Relaxed surfaces of La2BC (C2/m)

Miller indices refer to the conventional cell with roughly a = 15.7 Å, b = 3.8 Å, c = 13.1 Å, beta = 102.6°. A slab's termination, or an adsorbate's site, needn't be the most stable one. Unless it was free, the lattice is the bulk crystal's, which may come from another functional.

A (100) slab (4 B, 4 C and 8 La atoms), relaxed in RPBE:
16
Lattice="3.7987 0 0 0 13.2136 0 0 0 21.6957" pbc="T T F"
La 0 6.529 7.872
La 0 10.117 8.456
B 1.899 8.078 9.373
C 1.899 6.528 9.491
La 1.899 0.209 9.744
C 1.899 10.955 10.158
B 1.899 9.442 10.317
La 1.899 4.063 10.396
La 0 7.266 11.299
B 0 1.887 11.379
C 0 0.374 11.538
La 0 11.12 11.951
C 0 4.801 12.205
B 0 3.251 12.322
La 1.899 1.212 13.24
La 1.899 4.8 13.824

A (100) slab with O added as an adsorbate (8 B, 8 C, 16 La and 1 O atoms), relaxed in RPBE with the first 16 atoms held:
33
Lattice="7.5973 0 0 0 13.2136 0 0 0 21.6957" pbc="T T F"
La 0 6.529 6.622
La 3.799 6.529 6.622
La 0 10.117 7.206
La 3.799 10.117 7.206
B 1.899 8.078 8.123
B 5.698 8.078 8.123
C 1.899 6.528 8.241
C 5.698 6.528 8.241
La 1.899 0.209 8.494
La 5.698 0.209 8.494
C 1.899 10.955 8.908
C 5.698 10.955 8.908
La 1.899 4.063 9.146
La 5.698 4.063 9.146
B 1.899 9.442 9.067
B 5.698 9.442 9.067
La 0 7.244 10.055
La 3.799 7.245 10.055
B 0.051 1.89 10.168
B 3.748 1.89 10.168
C 0.01 0.385 10.278
C 3.789 0.385 10.277
La 0.091 11.138 10.828
La 3.707 11.139 10.828
C 0.028 4.799 10.96
C 3.77 4.8 10.96
B 3.849 3.258 11.074
B 7.547 3.257 11.074
La 5.698 1.313 11.994
La 1.899 0.882 12.085
O 1.897 11.84 12.209
La 1.899 4.706 12.604
La 5.698 4.811 12.583
